Relaxed surfaces of PdSi (P213)

Miller indices refer to the conventional cell with roughly a = 4.8 Å. A slab's termination, or an adsorbate's site, needn't be the most stable one. Unless it was free, the lattice is the bulk crystal's, which may come from another functional.

A (100) slab (12 Pd and 12 Si atoms), relaxed in r2SCAN:
24
Lattice="4.8403 0 0 0 4.8403 0 0 0 27.3007" pbc="T T F"
Si 3.825 0.623 7.172
Si 1.854 2.049 7.237
Pd 4.356 2.983 7.331
Pd 1.901 4.341 8.275
Si 0.402 2.805 9.54
Pd 2.868 1.882 9.635
Si 2.921 4.371 10.449
Pd 0.452 0.435 10.644
Si 1.952 1.944 11.974
Pd 4.37 2.835 11.976
Si 4.38 0.406 12.943
Pd 1.998 4.367 12.939
Pd 2.843 1.947 14.362
Si 0.46 2.827 14.358
Pd 0.47 0.415 15.325
Si 2.888 4.364 15.327
Pd 4.388 2.855 16.657
Si 1.919 1.951 16.852
Pd 1.973 4.303 17.666
Si 4.439 0.384 17.761
Pd 2.94 1.921 19.026
Pd 0.484 0.563 19.97
Si 1.016 3.043 20.129
Si 2.986 4.47 20.064

A (100) slab (12 Pd and 12 Si atoms), relaxed in r2SCAN:
24
Lattice="4.8403 0 0 0 4.8403 0 0 0 27.9337" pbc="T T F"
Si 4.261 0.012 7.345
Pd 1.76 4.175 7.552
Si 0.738 1.972 7.707
Pd 2.969 1.823 8.759
Si 3.029 4.25 9.541
Pd 0.493 0.557 9.819
Si 1.966 2.074 10.999
Pd 4.363 2.935 11.232
Si 4.34 0.487 12.044
Pd 1.948 4.351 12.063
Pd 2.8 1.941 13.489
Si 0.433 2.881 13.539
Pd 0.379 0.48 14.445
Si 2.853 4.38 14.395
Si 1.92 1.933 15.889
Pd 4.369 2.91 15.871
Pd 1.942 4.325 16.702
Si 4.386 0.346 16.934
Pd 2.913 1.863 18.115
Si 0.608 3.01 18.393
Pd 0.549 0.597 19.175
Si 3.158 0.448 20.226
Pd 4.181 3.085 20.382
Si 1.841 2.408 20.588

A (210) slab (20 Pd and 20 Si atoms), relaxed in r2SCAN:
40
Lattice="4.8403 0 0 0 10.8233 0 0 0 24.692" pbc="T T F"
Si 0.627 7.864 7.196
Si 1.916 5.758 7.371
Si 4.371 10.075 7.694
Pd 1.945 9.904 7.877
Pd 0.554 1.566 8.185
Si 0.623 3.936 8.216
Pd 4.163 6.104 8.389
Pd 3.011 3.401 8.523
Si 2.932 1.065 8.765
Si 2.816 8.027 8.943
Pd 0.358 8.42 9.793
Pd 1.757 5.706 9.972
Pd 4.175 1.759 10.735
Pd 2.809 9.997 10.707
Si 4.35 6.19 10.835
Si 2.631 3.621 10.96
Si 0.372 10.415 11.386
Si 1.929 7.773 11.585
Pd 0.422 4.117 12.038
Pd 1.809 1.523 12.272
Pd 4.23 8.218 12.42
Pd 2.842 5.624 12.654
Si 4.349 1.968 13.107
Si 2.792 10.15 13.306
Si 0.21 6.12 13.732
Si 1.93 3.551 13.857
Pd 1.755 7.982 13.957
Pd 0.389 10.567 13.985
Pd 4.178 4.035 14.72
Pd 2.779 1.321 14.899
Si 0.396 1.714 15.749
Si 0.512 8.676 15.927
Pd 0.591 6.34 16.169
Pd 1.743 3.637 16.303
Si 3.043 5.805 16.476
Pd 2.974 8.175 16.507
Pd 4.365 10.66 16.815
Si 1.951 10.489 16.998
Si 4.336 3.983 17.321
Si 3.047 1.877 17.495

A (211) slab (24 Pd and 24 Si atoms), relaxed in r2SCAN with the first 16 atoms held:
48
Lattice="6.8453 0 0 0 8.3837 0 0 0 25.4068" pbc="T T F"
Si 4.073 1.663 11.092
Pd 0 5.339 11.425
Pd 5.747 8.133 11.351
Pd 1.711 0.751 11.705
Si 1.711 3.395 11.705
Si 3.423 7.252 11.942
Si 4.484 4.457 12.08
Pd 6.232 2.544 12.339
Si 0.65 7.252 13.068
Pd 2.325 5.339 13.327
Pd 3.423 2.544 13.401
Si 5.134 0.601 13.681
Pd 5.134 6.34 13.681
Si 0 4.457 13.918
Si 1.061 1.663 14.056
Pd 2.809 8.133 14.315
Si 4.129 6.867 7.347
Si 4.048 0.996 7.477
Si 1.663 0.69 7.599
Si 4.28 3.395 7.606
Pd 5.929 5.225 7.667
Pd 0.15 2.595 7.81
Si 1.943 4.2 7.787
Pd 1.738 6.588 7.838
Pd 6.135 8.137 8.432
Pd 2.439 2.416 9.49
Si 5.175 6.117 9.702
Pd 3.419 8.032 9.665
Pd 5.122 3.563 9.916
Si 6.826 1.674 9.953
Si 1 7.125 10.003
Pd 2.77 5.263 10.397
Pd 5.79 2.574 15.128
Si 4.141 4.468 15.068
Pd 0.045 8.176 15.304
Pd 1.781 3.682 15.486
Si 1.804 6.221 15.722
Si 3.406 1.549 15.836
Pd 6.297 5.392 16.096
Pd 2.549 7.908 17.227
Pd 3.642 5.204 17.291
Pd 5.112 1.025 17.415
Si 5.214 7.046 17.625
Si 0.635 0.923 17.669
Si 5.285 3.427 17.681
Pd 2.505 2.403 17.866
Si 0.767 4.046 17.898
Si 0.712 6.43 18.111

A (110) slab (12 Pd and 12 Si atoms), relaxed in r2SCAN:
24
Lattice="4.8403 0 0 0 6.8453 0 0 0 24.1374" pbc="T T F"
Si 1.787 0.916 6.99
Pd 4.228 0.863 7.933
Si 2.889 2.882 7.911
Si 0.7 5.804 8.354
Pd 0.572 3.454 8.649
Pd 2.995 5.092 8.859
Pd 1.844 0.911 9.579
Si 4.348 1.684 10.21
Si 2.009 3.408 10.599
Si 2.915 6.163 11.14
Pd 4.34 3.998 11.328
Pd 0.425 0.05 11.93
Pd 2.845 1.662 12.208
Pd 1.92 4.558 12.81
Si 0.494 2.394 12.997
Si 4.429 5.148 13.538
Si 1.928 0.028 13.927
Pd 4.264 0.8 14.558
Pd 0.575 3.464 15.279
Pd 2.992 5.103 15.489
Si 3.121 2.753 15.783
Pd 1.808 0.849 16.205
Si 0.468 5.674 16.227
Si 4.208 0.795 17.147

A (201) slab (20 Pd and 20 Si atoms), relaxed in r2SCAN:
40
Lattice="4.8403 0 0 0 10.8233 0 0 0 23.6331" pbc="T T F"
Si 2.015 5.094 7.287
Si 4.277 3.562 7.382
Si 2.924 8.158 7.37
Si 0.38 0.625 7.491
Pd 1.804 2.551 7.465
Pd 2.907 10.631 7.58
Pd 0.544 9.017 7.788
Pd 4.266 6.117 7.881
Si 3.039 1.59 9.262
Pd 1.88 6.896 9.403
Si 2.027 9.493 9.645
Pd 2.932 4.125 9.656
Si 4.297 7.834 9.694
Si 0.482 4.873 9.754
Pd 0.482 2.395 9.921
Pd 4.403 10.358 10.123
Pd 2.016 0.424 11.434
Si 2.898 5.892 11.463
Si 2.01 3.064 11.731
Pd 0.401 6.72 11.808
Pd 2.821 8.433 11.825
Si 4.43 1.266 11.902
Pd 4.436 3.906 12.199
Si 0.478 9.26 12.17
Pd 1.983 4.794 13.51
Pd 2.902 1.934 13.712
Si 1.877 7.318 13.939
Si 2.903 10.28 13.879
Pd 0.512 0.204 13.977
Si 4.448 5.659 13.988
Pd 4.3 8.257 14.23
Si 0.619 2.739 14.371
Pd 2.964 6.136 15.845
Pd 1.846 9.036 15.753
Si 2.8 3.704 16.142
Pd 0.487 4.522 16.053
Pd 4.224 1.779 16.168
Si 1.857 0.767 16.251
Si 0.503 6.994 16.264
Si 4.435 10.059 16.346

A (100) slab (8 Pd and 8 Si atoms), relaxed in RPBE:
16
Lattice="4.9122 0 0 0 4.9122 0 0 0 22.5717" pbc="T T F"
Si 1.993 2.017 7.242
Pd 4.432 2.959 7.37
Si 4.461 0.52 7.838
Pd 1.972 4.444 8.151
Si 0.473 2.885 9.603
Pd 2.864 1.946 9.721
Pd 0.403 0.455 10.531
Si 2.953 4.422 10.453
Pd 4.51 2.911 12.041
Si 1.959 1.966 12.119
Pd 2.049 4.402 12.851
Si 4.44 0.429 12.969
Pd 2.941 1.988 14.421
Si 0.452 2.976 14.733
Pd 0.48 0.502 15.202
Si 2.919 4.473 15.33

A (100) slab with H added as an adsorbate (1 H, 16 Pd and 16 Si atoms), relaxed in RPBE with the first 16 atoms held:
33
Lattice="4.9122 4.9122 0 -4.9122 4.9122 0 0 0 22.5717" pbc="T T F"
Si 1.993 2.017 5.992
Si 1.993 6.929 5.992
Pd -0.48 2.959 6.12
Pd -0.48 7.871 6.12
Si -0.452 0.52 6.588
Si -0.452 5.432 6.588
Pd -2.941 4.444 6.901
Pd 1.972 4.444 6.901
Si 0.473 2.885 8.353
Si 0.473 7.797 8.353
Pd -2.049 6.858 8.471
Pd 2.864 6.858 8.471
Si -1.959 4.422 9.203
Si 2.953 4.422 9.203
Pd 0.403 0.455 9.281
Pd 0.403 5.367 9.281
Pd -0.447 2.93 10.694
Pd -0.401 7.866 10.784
Si 1.939 1.984 10.9
Si 1.927 6.891 10.887
Pd -2.855 4.385 11.649
Pd 2.066 4.401 11.581
Si -0.373 0.521 11.734
Si -0.402 5.21 11.817
Pd -1.844 6.818 13.108
Pd 2.928 6.77 13.167
Si 0.504 7.827 13.458
Pd 0.436 0.527 14.016
Si 2.9 4.351 13.974
Pd 0.581 5.277 14.038
Si -2.134 4.53 14.182
Si -0.267 2.987 14.682
H -0.466 2.896 16.185

A (100) slab with H added as an adsorbate (1 H, 16 Pd and 16 Si atoms), relaxed in RPBE with the first 16 atoms held:
33
Lattice="4.9122 4.9122 0 -4.9122 4.9122 0 0 0 22.5717" pbc="T T F"
Si 1.993 2.017 5.992
Si 1.993 6.929 5.992
Pd -0.48 2.959 6.12
Pd -0.48 7.871 6.12
Si -0.452 0.52 6.588
Si -0.452 5.432 6.588
Pd -2.941 4.444 6.901
Pd 1.972 4.444 6.901
Si 0.473 2.885 8.353
Si 0.473 7.797 8.353
Pd -2.049 6.858 8.471
Pd 2.864 6.858 8.471
Si -1.959 4.422 9.203
Si 2.953 4.422 9.203
Pd 0.403 0.455 9.281
Pd 0.403 5.367 9.281
Pd -0.396 2.898 10.785
Pd -0.404 7.834 10.831
Si -2.941 6.857 10.862
Si 1.966 6.893 10.878
Pd 2.022 4.387 11.627
Pd -2.837 4.399 11.672
Si -0.455 5.362 11.676
Si 4.395 5.354 11.696
Pd -1.981 6.849 13.185
Pd 2.895 6.895 13.196
Si 0.402 2.97 13.508
Si 0.389 7.871 13.454
Pd 0.405 0.497 13.911
Pd 0.466 5.407 13.935
Si -1.898 4.434 14.141
Si 2.88 4.433 14.11
H -2.31 4.238 15.586

A (100) slab (16 Pd and 16 Si atoms), relaxed in RPBE with the first 16 atoms held:
32
Lattice="4.9122 4.9122 0 -4.9122 4.9122 0 0 0 22.5717" pbc="T T F"
Si 1.993 2.017 5.992
Si 1.993 6.929 5.992
Pd -0.48 2.959 6.12
Pd -0.48 7.871 6.12
Si -0.452 0.52 6.588
Si -0.452 5.432 6.588
Pd -2.941 4.444 6.901
Pd 1.972 4.444 6.901
Si 0.473 2.885 8.353
Si 0.473 7.797 8.353
Pd -2.049 6.858 8.471
Pd 2.864 6.858 8.471
Si -1.959 4.422 9.203
Si 2.953 4.422 9.203
Pd 0.403 0.455 9.281
Pd 0.403 5.367 9.281
Pd -0.397 2.908 10.798
Pd -0.401 7.823 10.795
Si 1.969 1.969 10.881
Si 1.964 6.885 10.878
Pd -2.867 4.409 11.613
Pd 2.049 4.415 11.603
Si -0.47 5.346 11.726
Si 4.445 5.35 11.724
Pd -1.973 1.988 13.189
Pd -1.969 6.9 13.191
Si 0.455 2.974 13.5
Si 0.456 7.887 13.501
Pd 0.478 0.504 13.964
Pd 0.48 5.412 13.965
Si -2 4.471 14.091
Si 2.917 4.474 14.078

A (100) slab with CO added as an adsorbate (1 C, 1 O, 16 Pd and 16 Si atoms), relaxed in RPBE with the first 16 atoms held:
34
Lattice="4.9122 4.9122 0 -4.9122 4.9122 0 0 0 22.5717" pbc="T T F"
Si 1.993 2.017 5.992
Si 1.993 6.929 5.992
Pd -0.48 2.959 6.12
Pd -0.48 7.871 6.12
Si -0.452 0.52 6.588
Si -0.452 5.432 6.588
Pd -2.941 4.444 6.901
Pd 1.972 4.444 6.901
Si 0.473 2.885 8.353
Si 0.473 7.797 8.353
Pd -2.049 6.858 8.471
Pd 2.864 6.858 8.471
Si -1.959 4.422 9.203
Si 2.953 4.422 9.203
Pd 0.403 0.455 9.281
Pd 0.403 5.367 9.281
Pd -0.448 2.918 10.707
Pd -0.39 7.871 10.785
Si 1.931 1.971 10.888
Si 1.946 6.891 10.878
Pd 2.056 4.392 11.593
Si -0.378 0.497 11.74
Pd -2.847 4.383 11.655
Si -0.385 5.218 11.785
Pd -1.836 6.79 13.083
Pd 2.9 6.783 13.18
Si 0.482 7.794 13.456
Si 2.918 4.322 13.964
Pd 0.567 5.243 14.043
Pd 0.39 0.45 14.068
Si -2.145 4.527 14.184
Si -0.229 2.954 14.62
C -1.07 3.137 16.277
O -1.409 3.191 17.391

A (100) slab with CO added as an adsorbate (1 C, 1 O, 16 Pd and 16 Si atoms), relaxed in RPBE with the first 16 atoms held:
34
Lattice="4.9122 4.9122 0 -4.9122 4.9122 0 0 0 22.5717" pbc="T T F"
Si 1.993 2.017 5.992
Si 1.993 6.929 5.992
Pd -0.48 2.959 6.12
Pd -0.48 7.871 6.12
Si -0.452 0.52 6.588
Si -0.452 5.432 6.588
Pd -2.941 4.444 6.901
Pd 1.972 4.444 6.901
Si 0.473 2.885 8.353
Si 0.473 7.797 8.353
Pd -2.049 6.858 8.471
Pd 2.864 6.858 8.471
Si -1.959 4.422 9.203
Si 2.953 4.422 9.203
Pd 0.403 0.455 9.281
Pd 0.403 5.367 9.281
Pd -0.432 2.932 10.81
Pd -0.407 7.836 10.771
Si 1.932 1.969 10.869
Si 1.957 6.909 10.865
Pd 2.044 4.416 11.561
Pd -2.907 4.435 11.71
Si -0.444 5.373 11.687
Si 4.475 5.335 11.801
Pd -1.955 6.867 13.169
Pd 2.93 6.86 13.163
Si 0.519 2.916 13.447
Si 0.414 7.855 13.381
Si -1.783 4.393 14.023
Pd 0.506 5.406 13.953
Si 2.844 4.401 14.064
Pd 0.427 0.479 14.173
C -4.311 5.431 16.162
O -4.274 5.452 17.311

A (100) slab with CO added as an adsorbate (1 C, 1 O, 16 Pd and 16 Si atoms), relaxed in RPBE with the first 16 atoms held:
34
Lattice="4.9122 4.9122 0 -4.9122 4.9122 0 0 0 22.5717" pbc="T T F"
Si 1.993 2.017 5.992
Si 1.993 6.929 5.992
Pd -0.48 2.959 6.12
Pd -0.48 7.871 6.12
Si -0.452 0.52 6.588
Si -0.452 5.432 6.588
Pd -2.941 4.444 6.901
Pd 1.972 4.444 6.901
Si 0.473 2.885 8.353
Si 0.473 7.797 8.353
Pd -2.049 6.858 8.471
Pd 2.864 6.858 8.471
Si -1.959 4.422 9.203
Si 2.953 4.422 9.203
Pd 0.403 0.455 9.281
Pd 0.403 5.367 9.281
Pd -0.438 7.844 10.724
Pd -0.389 2.923 10.813
Si 1.945 1.962 10.872
Si 1.96 6.901 10.902
Pd -2.813 4.413 11.578
Pd 2.045 4.405 11.601
Si 4.529 5.252 11.765
Si -0.368 5.45 11.756
Pd -2.039 6.804 13.142
Pd -1.853 1.929 13.167
Si 0.515 2.872 13.427
Si 3.032 4.33 13.995
Pd -4.381 5.216 14.021
Pd 0.547 5.344 14.015
Si -1.862 4.438 14.061
Si 1.136 7.758 14.604
C -2.81 3.068 16.182
O -2.373 3.135 17.262

A (100) slab (16 Pd and 16 Si atoms), relaxed in RPBE with the first 16 atoms held:
32
Lattice="4.9122 4.9122 0 -4.9122 4.9122 0 0 0 22.5717" pbc="T T F"
Si 1.993 2.017 5.992
Si 1.993 6.929 5.992
Pd -0.48 2.959 6.12
Pd -0.48 7.871 6.12
Si -0.452 0.52 6.588
Si -0.452 5.432 6.588
Pd -2.941 4.444 6.901
Pd 1.972 4.444 6.901
Si 0.473 2.885 8.353
Si 0.473 7.797 8.353
Pd -2.049 6.858 8.471
Pd 2.864 6.858 8.471
Si -1.959 4.422 9.203
Si 2.953 4.422 9.203
Pd 0.403 0.455 9.281
Pd 0.403 5.367 9.281
Pd -0.431 2.928 10.724
Pd -0.4 7.877 10.767
Si 1.961 1.974 10.887
Si 1.927 6.902 10.855
Pd 2.063 4.394 11.588
Si -0.375 0.464 11.735
Pd -2.858 4.397 11.664
Si -0.397 5.214 11.809
Pd -1.792 6.825 13.088
Pd 2.969 6.836 13.106
Si 0.508 7.907 13.539
Pd 0.439 0.596 14.033
Si 2.97 4.38 13.962
Pd 0.656 5.358 13.996
Si -2.164 4.569 14.231
Si -0.12 3.085 14.321
